Relaxed structures from a DFT study of the (22-43) twin boundary in WC-type MoP

They can include metastable forms and reference structures, such as a clean host or a free molecule. Learned potentials proposed many of the starting structures, and made any amorphous part.

One form of the boundary (38 Mo and 38 P atoms), relaxed in r2SCAN:
76
Lattice="5.6036 0 0 2.8018 8.0021 0 0 0 25.2018" pbc="T T T"
Mo 7.787 6.908 0.163
P 4.052 1.152 0.469
Mo 4.981 3.39 0.802
P 4.032 5.617 1.119
Mo 4.981 7.867 1.429
P 1.256 2.121 1.752
Mo 2.171 4.378 2.122
P 6.86 6.632 2.412
Mo 5.015 0.86 2.723
P 4.089 3.153 3.08
Mo 5.018 5.344 3.334
P 4.05 7.593 3.704
Mo 2.232 1.815 3.92
P 6.804 4.062 4.509
Mo 7.701 6.347 4.699
P 4.158 0.698 4.993
P 3.994 5.207 5.466
Mo 6.154 2.123 5.869
Mo 4.989 7.329 5.858
P 4.375 3.567 6.73
P 7.268 7.134 7.139
Mo 3.369 1.423 7.156
Mo 6.245 4.996 7.617
P 1.556 2.732 7.956
Mo 0.631 0.477 8.296
P 4.344 6.278 8.441
Mo 3.415 4.026 8.943
P 4.391 1.773 9.288
Mo 6.225 7.552 9.534
P 7.145 5.309 9.822
Mo 6.242 3.062 10.202
P 1.562 0.796 10.521
Mo 3.425 6.564 10.816
P 4.361 4.345 11.16
Mo 3.421 2.089 11.485
P 7.157 7.835 11.778
Mo 6.23 5.587 12.11
P 1.549 3.352 12.467
Mo 0.619 1.094 12.764
P 4.354 6.85 13.069
Mo 3.425 4.612 13.403
P 4.373 2.385 13.719
Mo 3.424 0.135 14.03
P 7.15 5.881 14.353
Mo 6.234 3.624 14.723
P 1.545 1.37 15.013
Mo 3.391 7.142 15.324
P 4.317 4.849 15.681
Mo 3.387 2.658 15.935
P 4.355 0.409 16.305
Mo 6.173 6.188 16.521
P 1.601 3.94 17.11
Mo 0.704 1.656 17.3
P 4.248 7.304 17.594
P 4.412 2.795 18.067
Mo 3.416 0.673 18.459
Mo 2.252 5.879 18.47
P 4.031 4.435 19.33
P 1.137 0.868 19.74
Mo 5.036 6.579 19.757
Mo 2.161 3.006 20.218
P 6.85 5.27 20.557
Mo 7.775 7.525 20.897
P 4.062 1.724 21.042
Mo 4.991 3.976 21.544
P 4.014 6.229 21.889
Mo 2.181 0.45 22.135
P 1.26 2.694 22.422
Mo 2.163 4.94 22.803
P 6.843 7.206 23.122
Mo 4.98 1.438 23.417
P 4.044 3.657 23.761
Mo 4.985 5.913 24.085
P 1.248 0.167 24.378
Mo 2.176 2.415 24.711
P 6.857 4.65 25.068

One form of the boundary (38 Mo and 38 P atoms), relaxed in r2SCAN:
76
Lattice="5.6036 0 0 2.8018 8.0021 0 0 0 24.9942" pbc="T T T"
P 1.282 1.064 0.153
Mo 2.21 3.308 0.477
P 6.89 5.547 0.841
Mo 7.813 7.81 1.133
P 4.078 2.079 1.43
Mo 5.008 4.311 1.806
P 4.074 6.532 2.12
Mo 2.204 0.785 2.407
P 1.274 3.044 2.722
Mo 2.216 5.28 3.096
P 6.847 7.483 3.339
Mo 5.008 1.767 3.667
P 4.111 4.053 4.154
Mo 5.041 6.216 4.43
P 1.228 0.439 4.583
Mo 2.203 2.722 4.892
P 6.894 4.901 5.475
Mo 7.762 7.19 5.49
P 3.918 1.286 5.77
Mo 0.577 1.482 6.7
P 4.432 7.187 6.812
Mo 3.362 5.079 7.158
P 4.358 2.919 7.507
Mo 3.373 0.516 7.946
P 7.132 6.331 8.111
Mo 6.184 4.132 8.509
P 1.533 1.866 8.844
Mo 3.397 7.617 9.15
P 4.328 5.37 9.412
Mo 3.398 3.133 9.761
P 4.346 0.893 10.144
Mo 6.2 6.653 10.416
P 7.12 4.412 10.718
Mo 6.196 2.166 11.079
P 4.329 7.921 11.385
Mo 3.389 5.667 11.69
P 4.311 3.431 12.034
Mo 3.39 1.184 12.365
P 7.124 6.938 12.65
Mo 6.195 4.694 12.974
P 1.515 2.455 13.338
Mo 0.592 0.192 13.63
P 4.328 5.923 13.928
Mo 3.398 3.692 14.304
P 4.331 1.47 14.617
Mo 6.202 7.217 14.904
P 7.132 4.958 15.219
Mo 6.189 2.723 15.593
P 1.558 0.519 15.836
Mo 3.398 6.235 16.164
P 4.295 3.949 16.651
Mo 3.364 1.786 16.927
P 7.178 7.563 17.08
Mo 6.203 5.28 17.389
Mo 0.643 0.812 17.987
P 1.511 3.101 17.973
P 4.487 6.716 18.267
Mo 7.829 6.52 19.197
P 3.974 0.815 19.309
Mo 5.044 2.923 19.655
P 4.047 5.083 20.004
Mo 5.033 7.486 20.443
P 1.274 1.672 20.608
Mo 2.221 3.87 21.006
P 6.872 6.136 21.341
Mo 5.009 0.385 21.647
P 4.077 2.632 21.909
Mo 5.007 4.869 22.258
P 4.06 7.109 22.641
Mo 2.205 1.349 22.913
P 1.286 3.59 23.215
Mo 2.21 5.836 23.576
P 4.077 0.081 23.882
Mo 5.016 2.335 24.187
P 4.095 4.571 24.531
Mo 5.016 6.818 24.862

One form of the boundary (74 Mo and 74 P atoms), relaxed in r2SCAN:
148
Lattice="11.2072 0 0 -2.8018 8.0021 0 0 0 24.3647" pbc="T T T"
Mo 6.43 5.163 0.019
P -0.123 7.383 0.329
P 5.53 7.418 0.351
Mo 3.62 1.628 0.671
Mo 9.23 1.658 0.686
P 2.688 3.888 0.964
P 8.28 3.904 1.002
Mo -2.009 6.141 1.317
Mo 3.648 6.146 1.263
P -0.118 0.373 1.642
P 5.505 0.382 1.672
Mo 0.811 2.593 1.93
Mo 6.42 2.639 1.96
P -0.148 4.844 2.204
P 5.506 4.889 2.253
Mo 0.812 7.086 2.564
Mo 6.437 7.123 2.631
P 2.675 1.307 2.941
P 8.263 1.336 2.929
Mo 3.631 3.592 3.168
Mo 9.206 3.611 3.255
P 2.731 5.884 3.454
P 8.305 5.871 3.69
Mo 0.766 0.103 3.948
Mo 6.46 0.105 3.938
P 5.468 2.298 4.226
P -0.144 2.359 4.221
Mo 0.945 4.497 4.307
Mo 6.363 4.56 4.463
P -0.176 6.886 4.791
P 5.59 6.777 5.04
Mo 9.191 1.031 5.104
Mo 3.614 1.037 5.165
P 2.525 3.128 5.45
P 8.047 3.094 5.47
Mo 3.664 5.426 5.548
P 0.144 5.442 6.322
P 5.819 0.835 6.543
P 0.171 0.919 6.511
Mo -0.867 3.23 6.546
Mo 4.817 3.133 6.585
Mo 7.527 6.804 6.913
Mo 2.047 6.707 7.214
P 8.457 4.598 7.285
P 3.031 4.411 7.585
Mo 1.965 2.214 7.703
Mo 7.599 2.199 7.69
P 2.901 0.05 7.933
P 5.694 7.995 7.911
Mo -0.88 5.8 8.408
Mo 4.793 5.776 8.416
P 0.119 3.524 8.699
P 5.77 3.517 8.697
Mo 10.365 1.316 8.937
Mo 4.803 1.289 8.99
P 8.464 7.098 9.227
P 2.953 7.047 9.377
Mo 7.595 4.829 9.582
Mo 1.973 4.797 9.674
P 8.535 2.583 9.938
P 2.93 2.519 9.968
Mo 1.958 0.313 10.271
Mo 7.613 0.335 10.265
P 0.107 6.103 10.626
P 5.724 6.094 10.613
Mo -0.815 3.835 10.925
Mo 4.784 3.832 10.925
P 0.092 1.583 11.22
P 5.715 1.566 11.214
Mo 7.587 7.344 11.547
Mo 1.977 7.325 11.591
P 2.917 5.089 11.914
P 8.509 5.112 11.862
Mo 1.975 2.839 12.201
Mo 7.587 2.866 12.171
P 2.876 0.584 12.533
P 8.528 0.619 12.511
Mo -0.825 6.345 12.869
Mo 4.785 6.374 12.853
P 5.718 4.114 13.147
P 0.125 4.098 13.184
Mo 4.757 1.856 13.446
Mo 10.414 1.861 13.499
P 8.523 7.629 13.825
P 2.9 7.62 13.854
Mo 1.986 5.363 14.143
Mo 7.595 5.409 14.112
P 2.899 3.113 14.436
P 8.553 3.158 14.386
Mo 7.593 0.916 14.746
Mo 1.968 0.879 14.813
P 0.143 6.666 15.111
P 5.73 6.695 15.124
Mo -0.801 4.391 15.437
Mo 4.774 4.41 15.351
P 5.674 2.118 15.636
P 0.1 2.131 15.873
Mo 1.945 7.898 16.12
Mo 7.64 7.899 16.131
P 8.549 5.643 16.404
P 2.937 5.704 16.409
Mo 7.461 3.505 16.49
Mo 2.042 3.442 16.645
P 8.581 1.116 16.973
P 2.815 1.225 17.222
Mo -0.786 6.971 17.287
Mo 4.791 6.965 17.348
P 5.88 4.874 17.633
Mo 4.742 2.576 17.73
P 0.358 4.908 17.652
P 8.261 2.56 18.505
Mo 9.272 4.772 18.728
P 8.235 7.083 18.693
P 2.587 7.167 18.725
Mo 3.588 4.869 18.767
Mo 0.878 1.198 19.096
Mo 6.358 1.295 19.396
P -0.051 3.404 19.468
P 5.374 3.591 19.767
Mo 0.806 5.803 19.873
Mo 6.44 5.789 19.885
P 2.712 0.007 20.093
P 5.504 7.952 20.116
Mo 3.613 2.226 20.598
Mo 9.286 2.202 20.59
P 2.635 4.486 20.879
P 8.286 4.478 20.881
Mo -1.959 6.686 21.12
Mo 3.603 6.713 21.172
P -0.059 0.904 21.41
P 5.452 0.956 21.56
Mo 0.811 3.173 21.765
Mo 6.432 3.205 21.856
P -0.13 5.419 22.121
P 5.476 5.483 22.151
Mo 0.793 7.668 22.447
Mo 6.447 7.689 22.454
P 2.681 1.908 22.796
P 8.299 1.899 22.808
Mo 3.622 4.17 23.107
Mo 9.22 4.167 23.108
P 2.691 6.436 23.396
P 8.313 6.419 23.402
Mo 0.818 0.658 23.729
Mo 6.428 0.677 23.773
P -0.104 2.89 24.045
P 5.488 2.913 24.097
Mo 0.819 5.136 24.353

One form of the boundary (42 Mo and 42 P atoms), relaxed in r2SCAN:
84
Lattice="5.6036 0 0 2.8018 8.0021 0 0 0 27.57" pbc="T T T"
P 5.478 0.575 0.199
Mo 6.415 2.823 0.515
P 5.487 5.064 0.864
Mo 6.412 7.312 1.169
P 2.679 1.555 1.468
Mo 3.609 3.797 1.801
P 2.682 6.041 2.157
Mo 0.806 0.299 2.447
P 5.474 2.568 2.754
Mo 6.405 4.802 3.124
P 5.475 7.025 3.432
Mo 3.603 1.276 3.727
P 2.672 3.537 4.039
Mo 3.615 5.77 4.411
P 8.247 7.974 4.656
Mo 0.803 2.258 4.986
P 5.51 4.544 5.474
Mo 6.44 6.706 5.749
P 2.625 0.928 5.898
Mo 3.601 3.21 6.206
P 2.694 5.393 6.791
Mo 3.559 7.68 6.808
P 5.318 1.777 7.091
Mo 1.98 1.973 8.015
P 5.838 7.676 8.127
Mo 4.765 5.569 8.477
P 5.762 3.408 8.824
Mo 4.778 1.003 9.266
P 2.931 6.818 9.435
Mo 1.983 4.62 9.833
P 2.937 2.357 10.157
Mo 1.998 0.107 10.467
P 5.729 5.863 10.73
Mo 4.803 3.622 11.075
P 5.748 1.378 11.465
Mo 7.603 7.14 11.746
P 2.923 4.904 12.042
Mo 1.996 2.659 12.39
P 2.928 0.412 12.704
Mo 4.796 6.161 13.005
P 5.721 3.923 13.334
Mo 4.794 1.672 13.69
P 2.927 7.427 13.984
Mo 1.99 5.179 14.3
P 2.918 2.938 14.649
Mo 1.993 0.69 14.954
P 5.726 6.447 15.253
Mo 4.797 4.205 15.586
P 5.723 1.961 15.942
Mo 7.599 7.703 16.232
P 2.931 5.434 16.539
Mo 2.001 3.2 16.909
P 2.931 0.977 17.217
Mo 4.803 6.726 17.512
P 5.733 4.465 17.824
Mo 4.79 2.232 18.196
P 0.158 0.028 18.441
Mo 7.603 5.744 18.771
P 2.896 3.458 19.259
Mo 1.965 1.296 19.534
P 5.78 7.074 19.683
Mo 4.804 4.792 19.991
Mo 4.846 0.322 20.593
P 5.712 2.609 20.576
P 3.088 6.225 20.876
Mo 6.425 6.03 21.8
P 2.568 0.326 21.912
Mo 3.641 2.433 22.262
P 2.643 4.594 22.609
Mo 3.628 6.999 23.051
P 5.475 1.184 23.22
Mo 6.422 3.382 23.618
P 5.468 5.645 23.942
Mo 6.407 7.895 24.252
P 2.676 2.139 24.515
Mo 3.603 4.38 24.86
P 2.657 6.624 25.25
Mo 0.802 0.862 25.531
P 5.482 3.098 25.827
Mo 6.409 5.343 26.175
P 5.477 7.591 26.489
Mo 3.609 1.841 26.79
P 2.685 4.079 27.119
Mo 3.612 6.33 27.475

One form of the boundary (38 Mo and 38 P atoms), relaxed in r2SCAN:
76
Lattice="5.6036 0 0 2.8018 8.0021 0 0 0 25.244" pbc="T T T"
Mo 2.719 4.509 0.162
P 7.398 6.764 0.505
Mo 5.514 1.003 0.853
P 4.578 3.243 1.149
Mo 5.506 5.496 1.443
P 4.593 7.754 1.821
Mo 2.706 1.988 2.129
P 1.76 4.242 2.372
Mo 2.714 6.488 2.777
P 4.574 0.699 3.154
Mo 5.549 2.941 3.401
P 4.587 5.226 3.661
Mo 5.496 7.469 4.06
P 1.804 1.685 4.456
Mo 2.754 3.903 4.546
P 7.323 6.172 4.984
Mo 5.46 0.327 5.428
P 4.635 2.699 5.65
Mo 5.524 4.862 5.861
P 3.793 6.349 6.643
Mo 2.909 3.866 7.175
P 3.778 1.571 7.372
Mo 5.71 7.408 7.671
P 6.639 5.147 7.989
Mo 5.641 2.909 8.269
P 0.996 0.695 8.566
Mo 2.878 6.428 8.968
P 3.862 4.19 9.326
Mo 2.874 1.939 9.607
P 6.623 7.691 9.909
Mo 5.71 5.456 10.241
P 6.614 3.202 10.533
Mo 5.694 0.961 10.867
P 3.829 6.729 11.218
Mo 2.887 4.478 11.531
P 3.82 2.221 11.827
Mo 5.692 7.982 12.171
P 6.626 5.744 12.502
Mo 5.686 3.493 12.784
P 1.008 1.238 13.127
Mo 2.891 6.999 13.475
P 3.827 4.759 13.771
Mo 2.899 2.506 14.065
P 3.812 0.248 14.443
Mo 5.699 6.014 14.751
P 6.646 3.76 14.994
Mo 5.692 1.514 15.399
P 3.831 7.303 15.776
Mo 2.856 5.061 16.023
P 3.818 2.776 16.283
Mo 2.909 0.533 16.682
P 6.601 6.317 17.078
Mo 5.651 4.099 17.168
P 1.082 1.831 17.606
Mo 2.945 7.675 18.05
P 3.77 5.303 18.272
Mo 2.882 3.14 18.483
P 4.612 1.653 19.265
Mo 5.496 4.136 19.797
P 4.627 6.431 19.994
Mo 2.695 0.594 20.293
P 1.767 2.855 20.611
Mo 2.764 5.093 20.891
P 7.409 7.307 21.188
Mo 5.527 1.574 21.589
P 4.544 3.812 21.948
Mo 5.532 6.064 22.229
P 1.783 0.311 22.531
Mo 2.695 2.546 22.863
P 1.791 4.8 23.155
Mo 2.712 7.041 23.489
P 4.576 1.273 23.84
Mo 5.519 3.524 24.153
P 4.585 5.781 24.449
Mo 2.713 0.02 24.793
P 1.78 2.258 25.124

One form of the boundary (72 Mo and 72 P atoms), relaxed in r2SCAN:
144
Lattice="11.2072 0 0 -2.8018 8.0021 0 0 0 23.9215" pbc="T T T"
Mo 2.234 4.709 0.119
Mo 7.83 4.684 0.061
P 1.301 6.936 0.438
P 6.904 6.933 0.387
Mo 10.636 1.182 0.713
Mo 5.034 1.184 0.756
P 4.094 3.432 1.065
P 9.737 3.442 1.071
Mo -0.577 5.694 1.417
Mo 5.047 5.671 1.367
P -1.525 7.944 1.734
P 4.11 7.914 1.656
Mo 7.854 2.162 1.945
Mo 2.216 2.179 2.06
P 6.914 4.399 2.337
P 1.296 4.426 2.384
Mo 7.826 6.657 2.638
Mo 2.223 6.653 2.684
P 9.716 0.912 2.94
P 4.075 0.902 2.994
Mo 5.011 3.149 3.296
Mo -0.548 3.163 3.34
P 4.084 5.353 3.626
P -1.522 5.377 3.677
Mo 5.03 7.617 3.869
Mo -0.58 7.654 3.963
P 6.887 1.894 4.119
P 1.328 1.909 4.434
Mo 7.857 4.118 4.613
Mo 2.256 4.101 4.719
P 6.88 6.32 4.883
P 1.276 6.437 4.944
Mo 5.109 0.611 5.131
Mo 10.58 0.606 5.133
P 4.147 2.757 5.663
P 9.825 2.839 5.701
Mo 5.011 5.014 5.804
Mo -0.51 5.088 5.892
Mo 7.928 1.441 6.145
P 3.877 7.12 6.119
P -1.665 7.23 6.185
P 1.717 4.807 7.074
P 7.205 4.781 7.095
Mo 6.203 7.104 7.17
Mo 0.58 2.774 7.462
Mo 6.151 2.686 7.614
P 1.578 0.599 7.782
P 7.2 0.405 8.11
Mo 8.889 6.11 8.269
Mo 3.462 6.161 8.295
P -1.312 3.966 8.435
P 4.296 3.976 8.465
Mo 3.38 1.75 8.857
Mo 8.978 1.751 8.933
P 1.484 7.521 9.043
P 7.156 7.502 9.26
Mo 0.571 5.266 9.388
Mo 6.163 5.261 9.516
P 1.503 3.028 9.734
P 7.111 3.012 9.827
Mo 0.603 0.784 10.081
Mo 6.122 0.762 10.158
P -1.279 6.503 10.41
P 4.326 6.511 10.529
Mo 3.369 4.277 10.78
Mo 8.989 4.274 10.783
P 4.281 2.057 11.096
P 9.925 2.05 11.126
Mo 0.579 7.808 11.362
Mo 6.183 7.796 11.466
P 1.498 5.565 11.665
P 7.104 5.538 11.757
Mo 0.575 3.318 12.021
Mo 6.172 3.293 12.079
P 1.501 1.069 12.348
P 7.104 1.066 12.399
Mo -2.231 6.82 12.673
Mo 3.371 6.818 12.716
P -1.331 4.56 13.032
P 4.312 4.57 13.026
Mo 3.358 2.331 13.328
Mo 8.982 2.308 13.378
P 4.295 0.088 13.616
P 9.93 0.058 13.694
Mo 0.552 5.84 13.905
Mo 6.19 5.823 14.021
P 1.492 3.603 14.298
P 7.109 3.576 14.345
Mo 0.58 1.345 14.599
Mo 6.183 1.349 14.645
P -1.311 7.09 14.9
P 4.33 7.1 14.955
Mo 8.953 4.839 15.3
Mo 3.395 4.853 15.257
P 4.321 2.649 15.587
P 9.927 2.625 15.638
Mo 3.375 0.385 15.83
Mo 8.985 0.349 15.924
P 1.518 6.108 16.08
P 7.078 6.093 16.395
Mo 0.548 3.884 16.574
Mo 6.15 3.901 16.679
P 1.526 1.682 16.844
P 7.13 1.565 16.904
Mo -2.175 7.396 17.094
Mo 3.297 7.392 17.091
P 4.258 5.245 17.624
P -1.419 5.163 17.662
Mo 3.394 2.988 17.765
Mo 8.915 2.914 17.853
P 10.071 0.772 18.146
P 4.529 0.882 18.08
Mo 0.477 6.561 18.105
P 6.689 3.196 19.034
Mo 2.203 0.898 19.13
P 1.2 3.221 19.056
Mo 7.825 5.228 19.423
Mo 2.254 5.316 19.574
P 6.827 7.403 19.743
P 1.205 7.597 20.07
Mo -0.484 1.892 20.23
Mo 4.943 1.842 20.256
P 4.11 4.026 20.426
P 9.718 4.036 20.395
Mo 5.025 6.252 20.818
Mo -0.573 6.251 20.894
P 6.921 0.481 21.003
P 1.249 0.5 21.22
Mo 7.835 2.736 21.349
Mo 2.242 2.741 21.476
P 6.903 4.974 21.695
P 1.294 4.991 21.788
Mo 7.802 7.218 22.041
Mo 2.283 7.24 22.119
P 9.684 1.499 22.37
P 4.079 1.491 22.49
Mo -0.584 3.728 22.744
Mo 5.036 3.726 22.741
P 4.125 5.945 23.057
P -1.52 5.952 23.087
Mo 7.826 0.194 23.323
Mo 2.223 0.206 23.427
P 6.907 2.437 23.625
P 1.302 2.464 23.718

The cleaved cell (42 Mo and 42 P atoms, net moment 2.2 μB), relaxed in r2SCAN:
84
Lattice="5.6036 0 0 2.8018 8.0021 0 0 0 40.57" pbc="T T F"
Mo 1.856 1.84 6.97
P 5.851 7.723 6.996
P 5.62 3.34 7.416
Mo 4.804 5.602 7.48
Mo 4.829 1.049 8.047
P 2.847 6.781 8.135
Mo 1.939 4.556 8.655
P 2.983 2.362 8.921
Mo 1.986 0.104 9.257
P 5.76 5.857 9.569
Mo 4.822 3.633 9.862
P 5.748 1.374 10.229
Mo 7.632 7.143 10.527
P 2.937 4.887 10.819
Mo 2.008 2.651 11.184
P 2.943 0.403 11.48
Mo 4.8 6.157 11.815
P 5.736 3.916 12.119
Mo 4.805 1.67 12.475
P 2.941 7.429 12.773
Mo 2.005 5.184 13.091
P 2.931 2.94 13.43
Mo 2.006 0.695 13.741
P 5.744 6.456 14.049
Mo 4.808 4.213 14.369
P 5.736 1.971 14.728
Mo 7.611 7.715 15.018
P 2.941 5.445 15.327
Mo 2.01 3.21 15.69
P 2.938 0.989 16.005
Mo 4.809 6.737 16.298
P 5.74 4.479 16.611
Mo 4.796 2.243 16.978
P 0.162 0.039 17.229
Mo 7.609 5.753 17.556
P 2.9 3.468 18.046
Mo 1.969 1.305 18.318
P 5.782 7.081 18.475
Mo 4.805 4.799 18.774
Mo 4.85 0.331 19.38
P 5.715 2.618 19.358
P 3.092 6.232 19.665
Mo 6.429 6.044 20.592
P 2.57 0.337 20.697
Mo 3.641 2.443 21.05
P 2.642 4.604 21.399
Mo 3.626 7.011 21.837
P 5.475 1.196 22.003
Mo 6.422 3.392 22.41
P 5.466 5.655 22.729
Mo 6.407 7.904 23.036
P 2.677 2.15 23.304
Mo 3.601 4.39 23.651
P 2.654 6.635 24.032
Mo 0.8 0.87 24.317
P 5.481 3.107 24.619
Mo 6.405 5.354 24.962
P 5.471 7.602 25.268
Mo 3.605 1.85 25.584
P 2.677 4.084 25.91
Mo 3.605 6.334 26.255
P 5.474 0.583 26.555
Mo 6.407 2.829 26.881
P 5.476 5.063 27.212
Mo 6.408 7.311 27.511
P 2.677 1.557 27.839
Mo 3.606 3.797 28.158
P 2.674 6.04 28.501
Mo 0.807 0.294 28.794
P 5.468 2.54 29.154
Mo 6.398 4.786 29.455
P 5.476 7.023 29.765
Mo 3.58 1.283 30.105
P 2.655 3.507 30.417
Mo 3.635 5.736 30.732
P 8.253 7.971 31.009
Mo 0.821 2.231 31.366
P 5.568 4.513 31.795
Mo 6.453 6.71 31.94
P 2.734 0.95 32.451
Mo 3.669 3.185 32.548
P 2.665 5.455 33.035
Mo 3.555 7.724 33.111
P 5.255 1.71 33.6
